Relaxed structures: amorphous Ti48Zr29Si23 oxide

A learned potential made each cell by melting and quenching, and DFT then relaxed it at 0 K.

A cell of the glass, with its volume free (O68Si8Ti16Zr10), relaxed in r2SCAN+rVV10:
102
Lattice="10.8852 0 0 0 10.8852 0 0 0 10.8852" pbc="T T T"
O 6.995 7.215 0.028
O 6.471 10.505 0.018
O 10.718 10.427 0.146
O 8.753 1.518 0.298
O 2.259 7.414 0.432
Ti 0.776 4.059 0.631
O 4.207 1.194 0.738
Ti 0.827 8.681 0.716
O 4.673 6.864 1.011
Si 9.752 0.474 1.082
O 6.405 4.906 1.154
O 10.601 7.45 1.4
Si 7.057 10.354 1.522
O 10.215 4.517 1.692
O 8.655 10.349 1.733
O 2.128 4.659 1.799
Ti 3.102 6.397 1.818
O 1.509 9.76 2.001
Zr 6.434 6.916 2.104
O 10.469 1.355 2.205
O 6.587 8.955 2.211
O 6.271 0.478 2.543
Ti 4.565 1.307 2.48
Si 6.491 3.953 2.503
O 7.808 3.075 2.553
Ti 10.023 6.181 2.596
O 5.136 3.048 2.713
O 8.349 6.683 2.763
O 2.858 1.725 3.102
O 4.038 5.399 3.164
O 2.576 7.496 3.192
Zr 9.641 2.785 3.339
Zr 2.76 3.718 3.732
O 6.548 5.138 3.699
Zr 2.116 10.427 3.706
O 4.167 10.494 3.699
O 5.593 7.496 3.875
O 0.582 3.544 4.059
O 10.864 6.737 4.162
Zr 5.91 9.529 4.216
O 9.23 4.774 4.296
O 0.873 0.77 4.601
O 7.612 10.373 4.673
Ti 4.889 5.854 4.787
O 9.054 1.714 4.865
O 2.009 5.298 4.961
Ti 7.945 6.102 4.985
Ti 2.122 7.175 4.957
O 1.296 8.949 4.987
O 8.435 7.809 5.052
O 4.429 4.077 5.176
Zr 0.027 4.95 5.525
Si 8.542 0.393 5.628
O 2.549 2.667 5.604
Zr 10.249 8.416 5.72
O 3.785 7.02 5.78
Si 1.48 1.458 5.908
O 6.304 6.216 6.068
O 5.472 9.045 6.17
O 9.75 10.337 6.217
O 0.728 6.844 6.449
O 2.55 0.329 6.493
O 8.957 5.812 6.561
O 0.362 2.1 6.839
Ti 3.936 3.307 6.809
O 7.576 0.845 6.856
O 5.373 2.28 7.109
O 7.763 3.5 7.136
Ti 5.543 7.61 7.183
Si 6.926 2.153 7.507
O 10.802 4.622 7.63
O 4.228 4.871 7.658
O 10.185 8.364 7.735
O 7.108 7.946 7.986
Si 2.764 10.71 8.035
Ti 8.542 4.83 8.149
O 2.999 9.089 8.087
O 2.497 3.18 8.277
Zr 0.33 6.677 8.477
O 1.361 0.253 8.737
O 4.088 0.491 8.716
Zr 0.447 2.811 8.716
O 2.362 6.536 8.659
O 9.742 1.166 8.839
Zr 10.451 10.073 8.916
Ti 3.016 4.83 9.032
O 7.107 1.957 9.136
O 6.926 5.258 9.069
O 4.818 7.219 9.093
O 9.337 6.331 9.288
O 9.277 3.516 9.421
Ti 8.077 7.724 9.498
Ti 3.204 8.038 9.6
Si 8.634 2.017 9.683
O 0.823 8.476 9.679
O 8.779 9.293 9.8
O 1.032 4.866 9.902
Ti 5.74 5.795 10.321
Ti 4.752 0.033 10.365
O 4.161 4.767 10.39
O 3.783 9.462 10.646
O 0.762 2.469 10.757

A cell of the glass, with its volume free (O66Si7Ti16Zr10), relaxed in r2SCAN+rVV10:
99
Lattice="10.7619 0 0 0 10.7619 0 0 0 10.7619" pbc="T T T"
O 4.633 6.214 0.031
Zr 9.266 10.209 0.028
Zr 6.281 1.222 0.121
O 8.085 7.22 0.134
O 0.547 9.523 0.203
O 9.343 4.593 0.391
O 2.033 3.166 0.786
Ti 5.654 4.88 0.936
O 5.037 2.824 0.991
Si 8.631 3.252 0.958
O 3.79 8.655 0.961
O 6.478 8.729 1.443
O 1.976 0.53 1.537
Zr 2.879 6.887 1.633
Si 7.39 7.405 1.581
O 7.406 0.69 1.794
O 9.639 2.255 1.813
O 3.854 4.962 1.826
O 0.94 5.486 1.771
Ti 3.526 3.227 1.91
O 7.38 3.635 1.942
O 6.505 6.088 1.979
Ti 0.829 9.733 2.059
O 9.762 10.236 2.094
O 1.448 8.187 2.442
O 8.57 7.548 2.668
Ti 5.117 9.099 2.657
Ti 8.806 0.978 2.898
O 4.034 10.568 3.002
Si 2.675 0.656 3.084
O 4.318 7.528 3.125
O 2.93 2.229 3.354
Si 0.929 5.444 3.4
O 2.452 5.954 3.6
O 5.232 3.692 3.65
Ti 7.048 3.751 3.874
O 0.58 3.956 3.934
O 1.416 10.703 3.856
O 6.363 9.158 3.963
O 7.937 2.156 4.185
O 10.7 6.445 4.198
Ti 8.927 6.743 4.245
O 8.058 5.14 4.344
O 9.537 0.377 4.632
Ti 3.988 6.444 4.714
O 4.531 1.299 5.222
Ti 4.588 3.144 5.399
O 5.716 6.848 5.394
O 8.365 7.854 5.5
O 3.711 4.807 5.599
Ti 6.583 8.388 5.599
Ti 0.456 0.287 5.729
Ti 0.416 3.499 5.703
O 2.991 7.314 5.82
O 6.818 0.274 5.886
O 1.254 1.864 5.902
Ti 8.369 1.3 5.954
O 6.308 3.486 5.952
O 4.718 9.39 5.972
Si 5.212 0.173 6.141
O 9.535 2.992 6.354
O 1.135 4.707 6.723
O 1.484 9.926 6.654
O 9.814 0.648 7.077
O 3.844 2.903 7.209
Zr 3.074 8.832 7.243
O 6.998 9.052 7.394
Zr 2.878 5.494 7.503
O 4.558 0.374 7.656
O 7.633 1.906 7.711
O 1.574 7.408 7.841
Zr 6.564 3.684 8.077
O 5.032 4.993 8.069
O 4.069 7.175 8.112
Si 4.073 1.786 8.341
Zr 9.465 2.32 8.478
O 8.494 4.28 8.477
O 7.271 6.746 8.605
Ti 7.391 8.693 8.999
Ti 5.395 6.485 9.145
O 2.763 1.484 9.223
O 5.411 2.289 9.183
O 2.385 4.819 9.261
O 9.374 8.832 9.297
O 2.946 9.306 9.284
O 10.309 6.212 9.449
Zr 0.655 8.009 9.43
O 0.287 3.134 9.57
O 5.534 8.494 9.64
Ti 8.543 5.742 9.712
O 10.253 0.842 9.823
O 7.425 10.436 9.958
O 6.63 4.796 10.14
Si 4.23 9.29 10.299
O 8.083 2.381 10.42
Zr 1.341 1.571 10.511
Zr 0.882 4.901 10.539
O 4.761 0.017 10.694
O 1.74 6.923 10.673

A cell of the glass, with its volume free (O66Si8Ti16Zr9), relaxed in r2SCAN+rVV10:
99
Lattice="10.7963 0 0 0 10.7963 0 0 0 10.7963" pbc="T T T"
O 1.924 0.825 0.009
O 7.308 2.645 0.131
Ti 5.438 3.373 0.146
O 4.946 9.414 0.066
O 4.919 1.531 0.327
Ti 8.347 4.224 0.273
Ti 2.666 2.389 0.634
O 7.429 8.415 0.601
Ti 0.268 0.381 0.654
Ti 6.55 6.873 0.73
Ti 5.947 0.133 0.809
O 1.254 3.447 0.842
Zr 1.254 7.686 0.764
O 6.561 4.769 1.138
O 10.783 9.401 1.103
O 4.132 3.628 1.471
Ti 4.012 8.627 1.509
O 2.181 6.003 1.556
O 9.311 4.206 1.718
Zr 9.113 8.126 1.69
O 4.93 7.067 1.934
O 7.116 0.79 2.073
O 10.649 6.74 2.089
O 0.231 1.128 2.214
Zr 0.584 4.669 2.241
O 2.291 8.72 2.238
O 7.764 6.659 2.31
O 4.88 10.082 2.371
O 2.727 1.831 2.493
Ti 3.488 5.89 2.96
O 8.698 9.367 3.149
Ti 3.869 3.112 3.34
O 2.413 4.428 3.424
Zr 6.95 5.208 3.445
Si 7.064 1.578 3.488
O 5.31 1.909 3.488
O 4.915 4.663 3.579
O 7.52 3.152 3.652
O 0.199 3.256 3.778
Zr 1.235 1.258 3.942
O 8.892 1.172 3.996
O 0.214 10.202 4.094
O 2.994 7.052 4.168
Si 9.399 10.38 4.16
O 2.667 10.495 4.298
Zr 4.658 10.755 4.268
Zr 1.602 8.545 4.433
O 8.693 5.184 4.606
O 6.725 0.541 4.751
O 6.128 6.489 4.77
Zr 9.349 3.209 4.918
O 2.945 2.212 4.992
O 0.025 7.382 4.989
O 5.257 9.113 5.101
O 9.023 10.068 5.712
O 10.687 1.557 5.904
Zr 9.454 6.47 6.041
Ti 6.169 7.801 5.96
O 7.957 7.728 6.229
Ti 7.9 0.531 6.274
O 7.808 2.573 6.303
O 1.907 8.946 6.306
O 4.753 1.077 6.445
Si 3.279 1.806 6.523
O 10.094 4.332 6.555
O 2.374 0.647 7.146
O 6.799 5.227 7.236
O 6.73 10.301 7.169
O 3.318 3.132 7.38
Si 10.549 1.091 7.483
Si 1.827 9.942 7.545
O 5.219 7.709 7.666
Si 5.578 0.473 7.775
Ti 7.112 3.523 7.797
O 8.957 0.903 7.908
O 0.32 10.426 7.932
O 9.726 6.308 8.101
O 3.824 5.495 8.231
Ti 10.551 4.088 8.338
O 6.328 1.793 8.38
O 0.273 2.352 8.367
Ti 5.527 5.955 8.466
Si 2.98 4.161 8.582
O 1.458 4.678 8.566
O 4.613 10.382 8.641
O 2.495 9.104 8.744
O 8.557 3.436 8.895
O 5.917 4.226 9.319
Ti 4.224 8.667 9.253
Ti 8.148 1.373 9.675
Si 9.518 6.344 9.681
O 3.479 3.402 9.932
O 5.424 6.941 10.022
O 7.145 0.015 10.195
O 10.128 4.882 10.153
O 8.004 6.078 10.284
O 10.228 7.559 10.426
O 9.672 1.16 10.544
O 3.1 7.912 10.743

A cell of the glass, with its volume free (O68Si8Ti16Zr10), relaxed in r2SCAN+rVV10:
102
Lattice="11.025 0 0 0 11.025 0 0 0 11.025" pbc="T T T"
O 2.228 4.353 0.031
O 6.064 8.531 0.138
Ti 10.882 1.537 0.345
O 10.174 10.801 0.546
O 3.135 7.182 0.573
O 4.824 5.126 0.962
O 1.453 1.613 1.122
Zr 7.717 2.254 1.247
O 9.746 2.487 1.283
O 0.32 5.294 1.361
Zr 1.88 8.461 1.742
Si 6.541 8.707 1.669
O 8.13 9.063 1.656
Zr 2.953 5.281 1.769
Ti 9.841 9.502 1.816
Zr 6.839 5.511 1.904
O 10.791 7.789 1.906
O 8.796 5.947 2.023
O 3.643 0.447 2.31
Si 10.349 6.206 2.274
O 6.914 3.596 2.377
O 5.729 9.919 2.361
O 6.301 7.344 2.474
O 7.769 0.879 2.614
O 0.835 9.994 2.595
Ti 2.446 1.809 2.709
O 2.552 3.634 2.897
O 2.12 6.82 2.908
O 3.355 8.984 3.125
Si 4.36 10.271 3.102
O 9.601 10.353 3.428
O 4.114 5.493 3.707
O 10.64 5.935 3.84
O 1.283 1.329 3.953
Ti 0.227 10.877 4.139
Ti 8.078 0.459 4.311
O 3.992 2.194 4.328
Zr 3.382 7.285 4.599
O 4.637 10.711 4.669
O 5.269 7.901 4.751
O 7.494 9.83 4.752
O 6.619 1.38 4.993
Zr 3.468 4.108 5.017
Si 5.023 1.238 5.127
O 9.748 1.159 5.158
Si 0.407 5.925 5.234
O 1.489 4.732 5.378
O 1.243 7.338 5.454
Ti 6.771 8.366 5.487
O 0.648 9.951 5.602
O 7.962 6.971 5.657
O 5.333 3.647 6.072
O 3.162 8.826 6.117
O 3.635 5.939 6.216
O 10.31 5.903 6.416
O 4.527 1.098 6.706
Si 10.201 1.353 6.728
Si 8.778 6.243 6.83
Ti 1.395 8.776 6.802
O 0.773 1.673 6.88
O 6.096 9.015 7.085
Zr 4.32 10.084 7.23
O 3.155 3.544 7.341
O 9.697 0.03 7.481
O 8.047 4.967 7.514
O 9.565 2.637 7.562
Ti 5.132 2.864 7.602
Ti 2.72 5.586 7.785
O 2.001 7.279 8.01
O 2.369 10.214 8.027
O 6.646 1.884 8.077
O 8.832 7.21 8.188
O 0.023 8.878 8.228
Zr 1.612 2.664 8.365
O 1.228 4.692 8.556
O 4.194 8.519 8.936
O 5.284 10.691 9.005
O 6.353 6.565 9.054
Si 9.366 2.701 9.161
O 5.297 3.891 9.188
Zr 6.26 8.596 9.215
Ti 8.078 5.469 9.307
O 3.663 5.975 9.322
Ti 10.465 7.428 9.318
O 7.766 10.036 9.314
Zr 9.807 10.329 9.336
Ti 6.777 0.691 9.408
O 2.998 1.563 9.357
O 0.58 0.547 9.592
Ti 2.271 10.961 9.679
O 8.982 1.259 9.832
O 8.257 3.648 9.79
Ti 2.816 7.719 9.845
O 10.889 3.011 9.877
O 9.846 5.67 9.897
Ti 5.266 5.335 10.151
O 1.001 6.847 10.256
Ti 0.654 4.98 10.537
O 9.76 8.526 10.45
O 2.197 9.409 10.816
O 6.435 1.409 10.994
O 7.07 5.403 10.97

A cell of the glass, with its volume free (O66Si7Ti16Zr10), relaxed in r2SCAN+rVV10:
99
Lattice="10.6042 0 0 0 10.6042 0 0 0 10.6042" pbc="T T T"
O 3.542 6.248 0.13
O 7.601 2.915 0.46
O 6.085 5.276 0.502
O 0.87 6.039 0.484
O 1.802 3.655 0.575
O 4.35 10.192 0.637
O 0.542 0.008 0.702
Ti 1.208 1.623 0.724
O 8.881 5.138 0.81
Ti 5.858 7.063 0.836
O 2.021 8.545 0.9
O 6.846 8.743 0.864
Zr 4.745 1.669 1.021
O 10.194 2.548 1.22
Si 0.915 7.424 1.37
Zr 2.793 5.064 1.539
O 10.06 8.03 1.735
O 2.696 1.384 1.926
O 4.551 7.549 2.026
O 8.452 10.562 2.024
O 7.429 6.792 2.086
Ti 8.381 8.733 2.074
Zr 8.354 1.924 2.224
O 4.122 3.455 2.249
Ti 3.751 9.145 2.177
Si 8.325 5.467 2.345
O 6.177 1.945 2.431
O 1.759 6.663 2.58
O 7.443 4.197 2.86
O 5.137 10.016 3.092
O 1.858 4.23 3.346
O 9.59 5.591 3.322
Ti 2.552 2.539 3.478
Ti 5.768 3.593 3.455
O 2.545 9.132 3.547
O 8.04 8.489 3.837
O 9.191 2.061 4.043
O 1.146 1.771 4.204
O 4.861 5.071 4.159
Zr 0.732 5.735 4.247
Ti 6.171 9.383 4.414
O 5.464 7.661 4.593
O 0.385 7.788 4.647
Si 1.956 8.285 4.797
O 10.305 10.354 4.844
Si 10.341 1.357 4.947
O 3.639 2.468 4.953
O 6.286 2.861 4.986
O 2.749 6.829 5.008
O 7.518 10.426 5.168
Ti 4.609 6.39 5.374
Zr 9.255 8.863 5.534
O 5.18 9.996 5.893
O 0.591 5.156 6.063
O 2.103 9.129 6.135
O 8.681 4.125 6.314
O 10.488 1.876 6.514
Si 3.312 2.416 6.53
O 6.087 5.624 6.595
O 7.265 8.214 6.643
Zr 6.884 3.624 6.681
O 2.957 0.915 7.093
O 9.011 10.206 7.117
Zr 6.907 10.412 7.12
O 2.024 3.15 7.161
O 4.51 7.523 7.242
Zr 3.687 9.525 7.222
O 4.636 2.938 7.334
Zr 10.368 3.895 7.285
O 9.988 7.839 7.298
O 7.269 1.746 7.65
Ti 6.423 7.083 7.753
Ti 1.343 1.456 8.14
O 1.886 6.834 8.241
Si 0.294 7.085 8.415
O 5.253 10.243 8.408
O 0.646 10.357 8.406
O 4.077 5.159 8.494
O 10.398 5.545 8.729
Si 4.7 3.725 8.808
O 6.336 3.809 8.822
Ti 9.413 9.636 8.757
O 7.559 6.227 8.937
Ti 3.54 6.864 9.014
O 7.553 9.357 9.008
O 0.52 2.751 9.106
O 8.861 3.629 9.089
O 3.023 8.909 9.083
Ti 7.853 1.962 9.503
O 9.081 0.699 9.626
O 5.419 7.679 9.631
O 0.079 8.258 9.62
O 2.259 0.964 9.789
Ti 7.492 4.775 10.044
Ti 1.616 9.708 9.991
O 4.265 2.891 10.093
Ti 5.92 9.747 10.071
O 6.355 0.9 10.383
Zr 10.553 4.296 10.492

A cell of the glass, with its volume free (O66Si8Ti16Zr9), relaxed in r2SCAN+rVV10:
99
Lattice="10.7349 0 0 0 10.7349 0 0 0 10.7349" pbc="T T T"
Ti 9.066 6.659 0.15
O 0.6 10.2 0.339
O 4.99 6.358 0.372
Zr 6.935 9.554 0.488
O 7.426 7.517 0.565
O 6.137 3.258 0.713
O 9.348 4.954 0.689
O 1.722 1.961 0.898
O 3.623 4.255 0.946
O 3.01 10.052 0.946
O 10.537 7.344 0.958
Zr 3.945 8.181 1.141
Ti 1.837 4.162 1.37
Si 8.859 1.262 1.458
O 8.455 2.818 1.581
O 7.592 0.278 1.914
Zr 5.564 4.913 1.887
O 5.625 9.183 2.113
Ti 1.292 9.712 2.061
O 0.239 3.559 2.238
O 4.723 1.434 2.336
O 10.119 0.859 2.362
O 2.268 8.148 2.422
O 7.408 5.116 2.541
O 1.875 5.684 2.452
Ti 0.977 1.861 2.588
Ti 9.095 4.396 2.642
Ti 0.425 6.978 2.645
O 4.633 6.759 2.81
O 10.552 8.858 3.117
O 1.741 0.242 3.194
Ti 6.103 0.546 3.241
O 2.493 2.874 3.199
O 9.869 5.978 3.267
Si 4.053 2.493 3.426
O 4.837 3.9 3.409
O 6.958 1.901 4.046
Ti 3.025 6.551 3.98
O 7.816 8.173 4.046
O 9.2 3.286 4.116
Zr 5.752 8.163 4.074
Ti 9.283 9.039 4.461
O 5.831 10.084 4.524
O 1.206 7.091 4.556
O 4.313 1.59 4.764
Si 7.874 2.903 4.945
O 3.825 8.002 4.86
O 7.111 4.304 5.192
O 8.847 10.607 5.221
O 3.244 5.581 5.398
O 5.88 6.671 5.678
O 10.099 8.341 6.032
Si 0.73 7.395 6.056
Si 6.988 5.578 6.158
O 0.047 1.302 6.264
O 8.255 2.153 6.34
Si 4.454 1.537 6.377
Si 9.227 0.848 6.487
O 8.373 6.334 6.474
O 4.936 3.044 6.757
Zr 3.914 7.022 6.803
O 2.992 1.077 6.937
O 0.139 6.173 6.93
O 1.951 8.123 6.862
O 5.466 0.585 7.192
Ti 1.362 1.698 7.442
O 4.586 8.756 7.405
O 1.532 3.456 7.587
O 6.525 4.913 7.559
Ti 9.149 7.408 7.721
O 9.12 0.112 7.932
Si 5.697 3.639 8.038
O 2.329 6.219 8.319
Zr 0.482 4.858 8.499
O 7.606 7.798 8.547
O 4.858 6.429 8.591
O 0.039 8.73 8.741
Zr 4.666 10.208 8.67
O 9.687 3.655 8.927
Ti 1.763 8.192 8.854
O 0.864 0.958 9.047
O 6.689 2.686 8.951
O 2.658 9.748 9.061
O 4.551 3.82 9.194
O 9.754 6.388 9.171
Ti 9.959 10.463 9.567
Ti 6.344 6.845 9.663
O 3.716 1.284 9.753
Zr 3.481 5.505 9.903
O 7.298 5.357 9.995
O 5.347 8.737 10.137
O 6.089 0.458 10.201
Ti 5.327 2.152 10.309
Zr 8.291 3.49 10.27
O 1.467 4.751 10.374
Ti 2.149 0.517 10.466
O 2.654 7.456 10.451
O 8.793 9.477 10.463
O 9.102 1.286 10.565
